Relaxed point defects in CaGa2O4 (Pna21)

Each is one defect in a periodic cell, named by the atoms that it adds and removes. Nearby atoms may have rearranged, and its site needn't be the most stable one. Unless it was free, the lattice is the bulk crystal's, which may come from another functional.

One interstitial Ga atom (Ca16Ga33O64, charge +4, atomic moments summing to 0.9 μB), loosely relaxed in r2SCAN:
113
Lattice="0 7.7269 9.1334 0 7.7269 -9.1334 -10.3285 7.7269 0" pbc="T T T"
Ga -6.483 13.808 -7.514
O -8.314 14.121 -7.5
O -4.707 10.34 -7.277
O -9.814 16.724 -7.108
O -3.171 7.972 -6.281
Ga -9.026 15.16 -6.057
O -0.304 6.296 -5.976
Ga -3.597 9.753 -5.938
O -1.799 10.264 -5.855
O -5.654 13.421 -5.929
Ga -9.411 12.44 -5.754
Ca -6.208 11.557 -4.651
O -8.406 13.782 -4.685
Ca -1.454 7.799 -4.461
O -2.947 13.595 -4.518
O -9.524 16.367 -4.453
O -4.115 10.601 -4.345
Ca -1.748 11.711 -4.104
Ca -6.742 15.287 -4.074
O -9.918 11.663 -3.995
O -9.715 18.916 -3.96
O -4.759 7.933 -3.577
Ga -9.017 10.184 -3.084
Ga -9.356 13.298 -3.114
Ga -4.058 14.079 -3.123
Ga -4.192 6.277 -3.013
O -7.155 10.053 -2.951
O -5.665 13.178 -3.025
O -7.221 17.571 -2.988
Ga -3.957 9.435 -2.909
Ga -9.069 17.466 -2.936
O -0.481 6.561 -2.724
O -2.118 9.235 -2.737
O -8.364 12.623 -1.756
O -1.943 4.106 -1.702
O -7.263 15.184 -1.685
O -7.206 7.51 -1.595
O -1.987 11.79 -1.615
Ga -6.686 13.414 -1.511
Ga -1.506 13.562 -1.461
O -3.208 14.28 -1.533
O -8.48 20.396 -1.527
Ga -1.569 5.893 -1.397
O -3.364 6.38 -1.392
Ga -6.498 9.239 -1.384
O -9.764 9.835 -1.424
Ga -6.491 16.876 -1.385
Ga -1.249 2.432 -1.349
Ga -1.34 10.099 -1.303
O -9.859 17.44 -1.279
O -4.692 9.655 -1.207
O -4.699 17.358 -1.248
Ca -9.117 7.877 -0.148
Ca -4.033 3.895 0.001
O -6.088 12.605 0.037
Ca -9.157 15.511 0.002
O -0.782 14.315 0.069
O -2.031 1.919 0.238
O -6.21 4.959 0.181
O -0.961 6.708 0.154
Ca -3.399 7.911 0.221
O -7.365 9.616 0.219
Ca -4.007 11.536 0.189
O -7.295 17.37 0.204
Ca -8.475 11.602 0.296
Ca -3.327 15.533 0.347
O -2.125 9.842 0.375
Ca -8.539 19.215 0.428
O -5.487 15.303 0.799
O -0.271 3.973 1.063
O -5.535 7.657 1.133
O -8.2 13.905 1.447
Ga -6.337 13.824 1.459
Ga -6.082 16.885 1.533
O -3.014 5.294 1.604
Ga -1.167 5.507 1.563
O -2.995 13.178 1.633
Ga -1.173 13.408 1.613
Ga -0.972 2.381 1.661
Ga -6.373 9.256 1.72
Ga -1.027 10.046 1.834
O -0.251 11.784 1.844
O -9.818 16.793 1.783
O -4.984 10.393 2.112
O -3.742 7.885 2.53
O -8.126 11.484 2.765
O -8.078 18.984 2.917
Ga -3.86 6.069 3.036
Ga -8.902 13.204 3.018
O -5.591 13.475 3.112
Ga -3.836 13.991 3.123
O -6.948 16.461 3.086
Ga -8.625 17.183 3.114
O -0.36 5.934 3.17
O -7.428 8.752 3.174
Ga -3.841 9.589 3.34
O -1.971 9.801 3.381
Ga -8.969 10.037 3.462
Ca -6.26 11.7 4.479
Ca -1.043 7.739 4.628
O -8.142 13.53 4.677
O -3.018 13.538 4.743
O -9.316 16.611 4.743
O -4.184 10.629 4.86
Ca -1.983 11.51 5.062
Ca -6.967 15.417 5.071
O -4.564 8.009 5.327
Ga -9.258 12.864 5.97
O -0.485 6.096 6.168
O -2.012 9.313 6.3
Ga -3.871 9.423 6.266
O -5.692 12.964 6.307
Ga -6.782 13.422 7.703
